Relaxed structures from a DFT study of a vacancy of B in BN (F-43m)

They can include metastable forms and reference structures, such as a clean host or a free molecule. Learned potentials proposed many of the starting structures, and made any amorphous part.

A periodic cell (B127N128, net moment 3 μB), relaxed in DD-r2SCAN (22.4% exact exchange):
255
Lattice="-7.1836 7.1836 7.1836 7.1836 -7.1836 7.1836 7.1836 7.1836 -7.1836" pbc="T T T"
B 7.175 5.39 -5.39
B 5.389 7.176 -5.39
N 4.489 4.49 -4.49
N 8.082 4.483 -4.483
N 6.284 6.286 -4.49
N 4.482 8.083 -4.483
B 3.591 3.592 -3.592
B 7.182 3.589 -3.589
B 5.387 5.388 -3.592
B 3.588 7.183 -3.589
N 4.49 2.695 -2.694
N 8.08 2.692 -2.692
N 2.694 4.491 -2.694
N 6.285 4.49 -2.693
N 4.489 6.286 -2.693
N 2.691 8.082 -2.692
B 3.593 1.797 -1.797
B 7.182 1.795 -1.795
B 10.775 1.796 -1.795
B 1.796 3.594 -1.797
B 5.387 3.592 -1.795
B 8.978 3.591 -1.795
B 3.591 5.388 -1.795
B 7.183 5.388 -1.796
B 1.794 7.184 -1.795
B 5.387 7.184 -1.796
B 3.59 8.979 -1.795
B 1.795 10.776 -1.795
N 0.971 0.972 -0.972
N 4.488 0.898 -0.898
N 8.081 0.898 -0.897
N 11.673 0.898 -0.898
N 2.699 2.7 -0.899
N 6.284 2.694 -0.897
N 9.876 2.694 -0.897
N 0.897 4.489 -0.898
N 4.49 4.491 -0.897
N 8.08 4.49 -0.898
N 2.693 6.286 -0.897
N 6.285 6.286 -0.898
N 0.896 8.082 -0.897
N 4.489 8.081 -0.898
N 2.693 9.877 -0.897
N 0.897 11.674 -0.898
B 3.588 0 0
B 7.182 0 0
B 10.777 0 0
B 1.792 1.793 0.008
B 5.386 1.796 0
B 8.979 1.796 0.001
B -0.001 3.59 0
B 3.593 3.594 0.001
B 7.183 3.592 0
B 1.795 5.387 0
B 5.387 5.388 0.001
B -0.001 7.184 0
B 3.591 7.184 0
B 1.795 8.98 0.001
B -0.001 10.778 0
N 4.488 -0.898 0.898
N 8.081 -0.898 0.898
N 11.673 -0.898 0.898
N 2.692 0.898 0.898
N 6.284 0.898 0.898
N 9.877 0.898 0.898
N 0.897 2.693 0.898
N 4.489 2.694 0.898
N 8.081 2.694 0.898
N -0.899 4.489 0.898
N 2.693 4.49 0.898
N 6.285 4.49 0.898
N 0.896 6.286 0.898
N 4.489 6.286 0.898
N -0.899 8.082 0.898
N 2.693 8.082 0.898
N 0.897 9.878 0.898
N -0.899 11.674 0.898
N 0.971 -0.972 0.973
N -0.973 0.972 0.973
B 3.593 -1.797 1.798
B 7.182 -1.795 1.796
B 10.774 -1.796 1.796
B 1.792 0.008 1.794
B 5.386 0 1.796
B 8.979 0 1.796
B 0.006 1.793 1.794
B 3.59 1.796 1.796
B 7.183 1.795 1.796
B 10.772 1.797 1.798
B -1.798 3.594 1.798
B 1.795 3.592 1.796
B 5.387 3.591 1.796
B 8.978 3.592 1.796
B -0.001 5.387 1.796
B 3.59 5.388 1.796
B 7.182 5.388 1.797
B -1.796 7.184 1.796
B 1.794 7.184 1.796
B 5.387 7.184 1.797
B -0.001 8.98 1.796
B 3.591 8.979 1.796
B -1.797 10.776 1.796
B 1.796 10.773 1.798
N 4.49 -2.695 2.695
N 8.08 -2.693 2.693
N 2.699 -0.9 2.701
N 6.284 -0.898 2.694
N 9.876 -0.898 2.694
N 0.897 0.898 2.694
N 4.489 0.898 2.694
N 8.081 0.898 2.694
N -0.901 2.7 2.701
N 2.693 2.694 2.694
N 6.285 2.692 2.693
N 9.875 2.695 2.695
N -2.696 4.491 2.695
N 0.897 4.49 2.694
N 4.488 4.489 2.693
N 8.08 4.49 2.694
N -0.899 6.286 2.694
N 2.691 6.286 2.693
N 6.285 6.286 2.695
N -2.694 8.082 2.693
N 0.897 8.082 2.694
N 4.489 8.082 2.694
N -0.899 9.877 2.694
N 2.694 9.876 2.695
B 3.591 -3.592 3.593
B 7.182 -3.589 3.59
B 1.796 -1.797 3.594
B 5.387 -1.796 3.593
B 8.978 -1.795 3.592
B -0.001 0 3.59
B 3.593 0.001 3.595
B 7.183 0 3.592
B -1.798 1.797 3.594
B 1.795 1.796 3.592
B 5.387 1.795 3.592
B 8.978 1.796 3.593
B -3.594 3.592 3.593
B 0 3.594 3.595
B 3.59 3.591 3.592
B 7.183 3.589 3.59
B -1.797 5.388 3.593
B 1.794 5.388 3.592
B 5.385 5.386 3.59
B -3.591 7.183 3.59
B -0.001 7.184 3.592
B 3.588 7.184 3.59
B -1.796 8.979 3.592
B 1.795 8.979 3.593
N 4.489 -4.49 4.49
N 8.082 -4.483 4.484
N 2.694 -2.695 4.492
N 6.285 -2.694 4.49
N 0.897 -0.898 4.49
N 4.49 -0.898 4.492
N 8.08 -0.898 4.49
N -0.899 0.898 4.49
N 2.693 0.898 4.491
N 6.285 0.898 4.49
N -2.696 2.695 4.492
N 0.897 2.694 4.491
N 4.488 2.692 4.489
N 8.08 2.694 4.49
N -4.491 4.49 4.49
N -0.899 4.491 4.492
N 2.691 4.489 4.489
N 6.283 4.483 4.484
N -2.695 6.286 4.49
N 0.897 6.286 4.49
N 4.482 6.284 4.484
N -4.484 8.083 4.484
N -0.899 8.081 4.49
N 2.692 8.082 4.49
B 7.175 -5.39 5.391
B 5.387 -3.592 5.388
B 3.591 -1.796 5.389
B 7.183 -1.796 5.388
B 1.795 0 5.388
B 5.387 0 5.389
B -0.001 1.796 5.388
B 3.59 1.795 5.388
B 7.182 1.796 5.388
B -1.797 3.592 5.389
B 1.794 3.591 5.388
B 5.385 3.59 5.387
B -3.593 5.388 5.388
B -0.001 5.388 5.389
B 3.589 5.386 5.387
B 7.19 5.39 5.391
B -5.392 7.176 5.391
B -1.797 7.184 5.388
B 1.795 7.184 5.388
B 5.389 7.191 5.391
N 6.21 6.211 6.212
N 6.284 -4.491 6.286
N 4.489 -2.694 6.286
N 2.693 -0.898 6.286
N 6.285 -0.898 6.286
N 0.896 0.898 6.286
N 4.489 0.898 6.286
N -0.899 2.694 6.286
N 2.691 2.692 6.286
N 6.284 2.694 6.286
N -2.695 4.49 6.286
N 0.897 4.49 6.286
N 4.482 4.483 6.285
N -4.492 6.286 6.286
N -0.899 6.286 6.286
N 2.693 6.286 6.286
B 5.389 -5.391 7.176
B 3.588 -3.589 7.183
B 1.794 -1.795 7.184
B 5.387 -1.796 7.184
B -0.001 0 7.184
B 3.591 0 7.184
B -1.796 1.795 7.184
B 1.794 1.795 7.184
B 5.387 1.796 7.184
B -3.591 3.589 7.183
B -0.001 3.592 7.184
B 3.588 3.589 7.185
B -5.392 5.39 7.176
B -1.797 5.388 7.184
B 1.795 5.388 7.184
B 5.389 5.39 7.192
N 4.482 -4.483 8.084
N 2.691 -2.693 8.082
N 0.896 -0.898 8.082
N 4.489 -0.898 8.082
N -0.899 0.898 8.082
N 2.693 0.898 8.082
N -2.694 2.692 8.082
N 0.897 2.694 8.082
N 4.489 2.694 8.082
N -4.484 4.483 8.084
N -0.899 4.49 8.082
N 2.692 4.49 8.082
B 3.59 -1.795 8.98
B 1.795 0 8.98
B -0.001 1.796 8.98
B 3.591 1.796 8.979
B -1.796 3.591 8.98
B 1.795 3.592 8.979
N 2.693 -0.898 9.878
N 0.897 0.898 9.879
N -0.899 2.694 9.878
N 2.694 2.695 9.877
B 1.795 -1.796 10.776
B -0.001 0 10.778
B -1.797 1.796 10.776
B 1.796 1.797 10.774
N 0.897 -0.898 11.675
N -0.899 0.898 11.675

A periodic cell (B127N128, charge -1, net moment 2 μB), relaxed in DD-r2SCAN (22.4% exact exchange):
255
Lattice="-7.1836 7.1836 7.1836 7.1836 -7.1836 7.1836 7.1836 7.1836 -7.1836" pbc="T T T"
N 6.193 8.17 -6.194
B 7.212 5.42 -5.417
B 5.388 7.169 -5.388
N 4.492 4.494 -4.493
N 8.086 4.478 -4.475
N 6.286 6.289 -4.489
N 4.478 8.085 -4.479
B 3.596 3.596 -3.597
B 7.19 3.594 -3.594
B 10.777 3.587 -3.588
B 5.394 5.391 -3.598
B 3.587 7.184 -3.587
B 7.182 7.183 -3.597
B 5.382 8.981 -3.586
B 3.585 10.779 -3.586
N 4.493 2.697 -2.697
N 8.082 2.69 -2.689
N 2.695 4.492 -2.696
N 6.287 4.491 -2.693
N 4.488 6.287 -2.693
N 2.689 8.083 -2.689
N 6.282 8.083 -2.691
N 4.485 9.88 -2.689
B 7.185 1.795 -1.795
B 1.798 3.592 -1.798
B 5.39 3.594 -1.799
B 8.981 3.589 -1.794
B 3.593 5.389 -1.797
B 7.184 5.389 -1.798
B 1.792 7.185 -1.793
B 5.386 7.185 -1.795
B 3.585 8.984 -1.791
B 1.783 10.79 -1.784
N 4.491 0.899 -0.9
N 8.08 0.897 -0.896
N 2.702 2.7 -0.901
N 6.286 2.694 -0.898
N 9.876 2.693 -0.895
N 0.897 4.486 -0.898
N 4.491 4.491 -0.899
N 8.081 4.49 -0.897
N 2.692 6.285 -0.897
N 6.284 6.286 -0.897
N 0.896 8.082 -0.896
N 4.487 8.082 -0.896
N 2.69 9.88 -0.894
N 0.89 11.684 -0.891
B 3.585 -0.001 0
B 7.183 0 0
B 10.78 -0.001 0.001
B 1.799 1.786 0.014
B 5.386 1.795 -0.001
B 8.979 1.795 0.002
B 12.566 1.786 -0.013
B -0.001 3.583 0.001
B 3.594 3.592 0
B 7.183 3.592 0.001
B 10.771 3.592 0.001
B 1.794 5.385 0
B 5.387 5.388 0
B -0.001 7.185 0
B 3.59 7.184 0.002
B 1.793 8.985 0.003
B 5.387 8.979 0.003
B -0.001 10.793 0
B 3.588 10.777 0.008
N 4.49 -0.899 0.899
N 8.08 -0.897 0.899
N 11.672 -0.894 0.897
N 2.697 0.896 0.899
N 6.285 0.897 0.897
N 9.874 0.899 0.901
N 0.897 2.688 0.899
N 4.489 2.693 0.896
N 8.079 2.694 0.899
N 11.663 2.7 0.902
N -0.899 4.486 0.899
N 2.691 4.487 0.896
N 6.284 4.49 0.898
N 9.874 4.491 0.899
N 0.895 6.284 0.897
N 4.488 6.285 0.898
N -0.898 8.082 0.897
N 2.692 8.081 0.899
N 0.898 9.879 0.9
N -0.892 11.684 0.892
N 0.967 -0.936 0.968
B 3.589 -1.8 1.802
B 7.183 -1.795 1.796
B 1.782 -0.03 1.784
B 5.384 -0.002 1.796
B 8.978 0.001 1.797
B 0.012 1.786 1.801
B 3.588 1.788 1.794
B 7.18 1.795 1.796
B 10.769 1.797 1.801
B -1.8 3.592 1.799
B 1.794 3.587 1.796
B 5.385 3.589 1.795
B 8.975 3.594 1.8
B -0.002 5.385 1.796
B 3.588 5.385 1.795
B 7.181 5.389 1.799
B -1.795 7.185 1.794
B 1.793 7.183 1.795
B 5.387 7.182 1.799
B 0.002 8.985 1.794
B 3.593 8.978 1.799
B -1.785 10.79 1.785
B 1.799 10.78 1.8
N 4.495 -2.699 2.699
N 8.082 -2.692 2.692
N 2.715 -0.902 2.717
N 6.285 -0.899 2.695
N 9.876 -0.897 2.695
N 0.897 0.896 2.699
N 4.49 0.895 2.695
N 8.079 0.899 2.696
N -0.903 2.7 2.704
N 2.691 2.69 2.692
N 6.283 2.69 2.69
N 9.872 2.697 2.698
N -2.697 4.492 2.697
N 0.895 4.487 2.693
N 4.484 4.485 2.688
N 8.078 4.491 2.694
N -0.899 6.285 2.693
N 2.686 6.284 2.687
N 6.284 6.285 2.693
N -2.691 8.083 2.69
N 0.897 8.081 2.694
N 4.488 8.079 2.693
N -0.896 9.88 2.692
N 2.697 9.872 2.699
B 1.8 -1.8 3.591
B 5.388 -1.799 3.595
B 8.98 -1.795 3.591
B 3.594 -0.007 3.596
B 7.181 0.001 3.593
B 1.792 1.788 3.59
B 5.384 1.794 3.591
B 8.974 1.8 3.598
B -0.002 3.592 3.596
B 3.588 3.587 3.589
B 7.175 3.594 3.595
B -1.798 5.389 3.594
B 1.793 5.385 3.59
B 5.381 5.383 3.594
B 8.971 5.392 3.599
B -3.589 7.184 3.588
B 0 7.184 3.591
B 3.587 7.176 3.589
B 7.183 7.183 3.598
B -1.792 8.984 3.587
B 1.797 8.978 3.594
B 5.389 8.972 3.595
N 2.698 -2.699 4.497
N 6.287 -2.696 4.492
N 0.898 -0.899 4.491
N 4.496 -0.9 4.497
N 8.08 -0.899 4.491
N 2.693 0.895 4.492
N 6.284 0.897 4.491
N 0.895 2.693 4.491
N 4.484 2.688 4.486
N 8.077 2.697 4.493
N -4.494 4.494 4.494
N -0.9 4.491 4.492
N 2.686 4.485 4.485
N 6.279 4.478 4.475
N -2.694 6.287 4.49
N 0.896 6.285 4.489
N 4.466 6.282 4.468
N -4.48 8.085 4.48
N -0.898 8.082 4.488
N 2.691 8.079 4.49
N 6.284 8.08 4.486
N 4.491 9.873 4.492
B 5.387 -3.597 5.389
B 3.593 -1.799 5.39
B 7.183 -1.798 5.389
B 1.794 -0.002 5.386
B 5.388 -0.001 5.39
B -0.003 1.795 5.388
B 3.589 1.794 5.386
B 7.18 1.801 5.39
B -1.8 3.594 5.392
B 1.794 3.589 5.386
B 5.383 3.596 5.384
B -3.6 5.391 5.396
B -0.001 5.388 5.389
B 3.592 5.383 5.383
B 7.153 5.42 5.418
B -5.39 7.169 5.389
B -1.797 7.185 5.387
B 1.797 7.182 5.389
B 5.4 7.153 5.401
B -3.588 8.981 5.384
B 3.594 8.972 5.391
N 6.214 6.248 6.216
N -6.195 8.17 6.195
N 6.284 -4.496 6.286
N 4.49 -2.696 6.288
N 2.694 -0.899 6.287
N 6.286 -0.9 6.288
N 0.896 0.897 6.286
N 4.489 0.897 6.286
N -0.9 2.694 6.287
N 2.689 2.69 6.285
N 6.283 2.695 6.285
N -2.695 4.491 6.288
N 0.896 4.49 6.286
N 4.474 4.478 6.28
N -4.49 6.289 6.288
N -0.899 6.286 6.286
N 2.692 6.285 6.285
N 4.484 8.08 6.286
B 1.794 -1.795 7.184
B 5.387 -1.798 7.185
B -0.001 0 7.184
B 3.592 0.001 7.183
B 1.795 1.795 7.182
B 5.389 1.801 7.181
B -0.001 3.592 7.184
B 3.593 3.594 7.176
B -5.419 5.42 7.214
B -1.8 5.389 7.186
B 1.798 5.389 7.183
B 5.416 5.42 7.154
N 0.897 -0.897 8.082
N 4.49 -0.899 8.082
N -0.898 0.897 8.082
N 2.695 0.899 8.081
N -2.691 2.69 8.084
N 0.898 2.694 8.081
N 4.491 2.697 8.079
N -4.476 4.478 8.088
N -0.898 4.49 8.082
N 2.693 4.491 8.08
B 3.589 -1.795 8.981
B 1.796 0.001 8.98
B 0.001 1.795 8.98
B 3.596 1.8 8.975
B -1.796 3.589 8.982
B 1.798 3.594 8.976
B 3.597 5.392 8.973
N 2.693 -0.897 9.877
N 0.9 0.899 9.875
N -0.897 2.693 9.877
N 2.697 2.697 9.874
B 1.799 1.797 10.771
B -0.001 3.592 10.772
N 0.895 -0.894 11.673
N 0.901 2.7 11.665
B -0.014 1.786 12.568

A periodic cell (B127N128, charge -2, net moment 1 μB), relaxed in DD-r2SCAN (22.4% exact exchange):
255
Lattice="-7.1836 7.1836 7.1836 7.1836 -7.1836 7.1836 7.1836 7.1836 -7.1836" pbc="T T T"
B 7.218 5.427 -5.427
B 5.426 7.219 -5.427
N 4.496 4.497 -4.497
N 8.09 4.471 -4.471
N 6.293 6.294 -4.495
N 4.47 8.091 -4.471
B 3.6 3.601 -3.601
B 7.194 3.594 -3.594
B 10.781 3.584 -3.584
B 5.401 5.403 -3.61
B 8.985 5.381 -3.594
B 3.593 7.195 -3.594
B 5.38 8.986 -3.594
B 3.583 10.782 -3.584
N 4.494 2.699 -2.699
N 8.084 2.687 -2.687
N 11.678 2.688 -2.688
N 2.698 4.495 -2.699
N 6.289 4.492 -2.695
N 4.491 6.29 -2.695
N 8.083 6.283 -2.692
N 2.686 8.085 -2.687
N 6.282 8.084 -2.692
N 2.687 11.679 -2.688
B 3.594 1.8 -1.799
B 7.187 1.795 -1.794
B 10.788 1.782 -1.782
B 1.799 3.596 -1.799
B 5.392 3.598 -1.801
B 8.984 3.586 -1.791
B 3.596 5.393 -1.801
B 7.186 5.389 -1.801
B 1.794 7.188 -1.794
B 5.388 7.187 -1.801
B 3.585 8.986 -1.791
B 1.781 10.789 -1.782
N 0.991 0.992 -0.992
N 4.49 0.901 -0.9
N 8.081 0.896 -0.896
N 11.673 0.893 -0.893
N 2.702 2.703 -0.903
N 6.286 2.695 -0.899
N 9.877 2.692 -0.893
N 0.9 4.492 -0.9
N 4.492 4.493 -0.9
N 8.081 4.489 -0.896
N 2.694 6.287 -0.899
N 6.285 6.287 -0.898
N 0.895 8.082 -0.896
N 4.488 8.083 -0.896
N 2.691 9.878 -0.893
N 0.892 11.674 -0.893
B 3.579 0 0.001
B 7.183 0 0
B 10.792 0 0
B 1.789 1.79 0.018
B 5.385 1.796 -0.002
B 8.984 1.794 0.004
B 12.594 1.767 0.037
B -0.002 3.581 0.001
B 3.592 3.594 -0.002
B 7.184 3.592 0.001
B 10.773 3.592 0.011
B 1.795 5.386 -0.002
B 5.388 5.389 -0.001
B -0.001 7.185 0
B 3.591 7.185 0.001
B 1.793 8.985 0.004
B -0.001 10.793 0
B 3.591 10.774 0.011
B 1.766 12.595 0.037
N 4.488 -0.899 0.9
N 8.081 -0.897 0.898
N 11.678 -0.889 0.89
N 2.694 0.896 0.896
N 6.284 0.897 0.896
N 9.875 0.9 0.901
N 0.895 2.695 0.896
N 4.488 2.692 0.894
N 8.079 2.695 0.899
N -0.9 4.49 0.9
N 2.691 4.489 0.894
N 6.284 4.49 0.897
N 0.895 6.285 0.896
N 4.489 6.285 0.897
N -0.898 8.082 0.898
N 2.693 8.08 0.899
N 0.899 9.876 0.901
N -0.891 11.68 0.89
N 0.982 -0.961 0.961
N -0.962 0.984 0.961
B 3.588 -1.803 1.804
B 7.184 -1.794 1.795
B 10.793 -1.781 1.782
B 1.766 -0.036 1.772
B 5.382 -0.002 1.795
B 8.984 0.004 1.795
B -0.038 1.767 1.772
B 3.581 1.786 1.791
B 7.18 1.795 1.795
B 10.777 1.802 1.803
B -1.805 3.589 1.804
B 1.785 3.583 1.791
B 5.382 3.588 1.794
B 8.974 3.596 1.802
B -0.004 5.383 1.795
B 3.587 5.384 1.794
B 7.18 5.389 1.801
B -1.795 7.185 1.795
B 1.793 7.182 1.795
B 5.388 7.181 1.801
B 0.002 8.985 1.795
B 3.595 8.976 1.802
B -1.782 10.794 1.782
B 1.801 10.778 1.803
N 4.498 -2.701 2.701
N 8.083 -2.691 2.691
N 2.717 -0.905 2.718
N 6.285 -0.899 2.694
N 9.878 -0.894 2.692
N 0.892 0.893 2.694
N 4.488 0.893 2.693
N 8.079 0.899 2.695
N -0.907 2.718 2.718
N 2.687 2.688 2.689
N 6.282 2.686 2.686
N 9.867 2.701 2.702
N -2.702 4.499 2.701
N 0.892 4.489 2.693
N 4.482 4.483 2.685
N 8.076 4.491 2.695
N -0.9 6.287 2.694
N 2.685 6.283 2.686
N 6.283 6.284 2.694
N -2.692 8.084 2.691
N 0.898 8.08 2.695
N 4.49 8.077 2.695
N -0.895 9.879 2.692
N 2.7 9.868 2.702
B 7.185 -3.59 3.59
B 5.389 -1.8 3.596
B 8.984 -1.79 3.587
B -0.001 0 3.574
B 3.591 -0.011 3.594
B 7.182 0.001 3.592
B 1.781 1.782 3.579
B 5.381 1.792 3.588
B 8.974 1.802 3.598
B -0.012 3.592 3.594
B 3.583 3.584 3.586
B 7.172 3.59 3.592
B -1.801 5.39 3.596
B 1.791 5.382 3.588
B 5.379 5.38 3.595
B 8.968 5.393 3.601
B -3.591 7.186 3.59
B 0 7.184 3.592
B 3.589 7.173 3.592
B 7.182 7.183 3.604
B -1.792 8.985 3.587
B 1.801 8.975 3.598
B 5.391 8.97 3.601
N 8.086 -4.48 4.481
N 2.7 -2.701 4.5
N 6.288 -2.695 4.492
N 4.496 -0.901 4.498
N 8.082 -0.896 4.489
N 2.691 0.893 4.49
N 6.284 0.897 4.489
N -2.703 2.701 4.5
N 0.892 2.692 4.49
N 4.481 2.685 4.483
N 8.075 2.695 4.492
N -0.902 4.498 4.498
N 2.683 4.482 4.483
N 6.277 4.466 4.466
N -2.696 6.29 4.492
N 0.895 6.285 4.489
N 4.465 6.278 4.466
N -4.481 8.087 4.481
N -0.898 8.083 4.489
N 2.693 8.077 4.492
B 7.165 -5.394 5.394
B 5.391 -3.601 5.398
B 3.595 -1.801 5.392
B 7.185 -1.797 5.388
B 1.793 -0.004 5.383
B 5.388 -0.002 5.389
B -0.005 1.794 5.383
B 3.585 1.792 5.382
B 7.179 1.801 5.39
B -1.802 3.596 5.392
B 1.79 3.586 5.382
B 5.38 3.594 5.382
B -3.602 5.393 5.398
B -0.003 5.389 5.389
B 3.593 5.381 5.382
B 7.146 5.412 5.417
B 5.411 7.147 5.417
B -5.395 7.166 5.394
B -1.799 7.186 5.388
B 1.8 7.18 5.39
N 6.221 6.223 6.201
N 6.286 -4.488 6.288
N 4.49 -2.694 6.291
N 2.693 -0.899 6.288
N 6.287 -0.898 6.288
N 0.895 0.896 6.286
N 4.488 0.896 6.285
N -0.9 2.695 6.288
N 2.686 2.687 6.283
N 6.282 2.692 6.284
N -2.695 4.491 6.291
N 0.895 4.489 6.285
N 4.47 4.471 6.277
N -4.49 6.288 6.288
N -0.9 6.288 6.288
N 2.691 6.283 6.284
B 5.426 5.427 7.149
B 1.793 -1.794 7.186
B 5.388 -1.8 7.187
B -0.001 0 7.183
B 3.591 0 7.183
B -1.796 1.795 7.186
B 1.794 1.795 7.18
B 5.388 1.801 7.18
B -0.001 3.592 7.183
B 3.593 3.594 7.172
B -1.802 5.389 7.187
B 1.8 5.389 7.18
N 4.465 -4.466 8.089
N 2.685 -2.686 8.085
N 0.895 -0.896 8.082
N 4.489 -0.897 8.083
N -0.897 0.897 8.082
N 2.694 0.899 8.081
N -2.687 2.686 8.085
N 0.898 2.695 8.081
N 4.491 2.696 8.078
N -4.467 4.466 8.089
N -0.898 4.49 8.083
N 2.695 4.492 8.078
B 3.587 -1.793 8.984
B 1.795 0.003 8.981
B 0.001 1.796 8.981
B 3.596 1.802 8.974
B -1.794 3.588 8.984
B 1.801 3.598 8.974
N 2.691 -0.894 9.879
N 0.9 0.901 9.876
N -0.895 2.692 9.879
N 2.698 2.699 9.873
B 1.799 1.8 10.772
N 0.895 -0.896 11.672
N -0.897 0.896 11.673
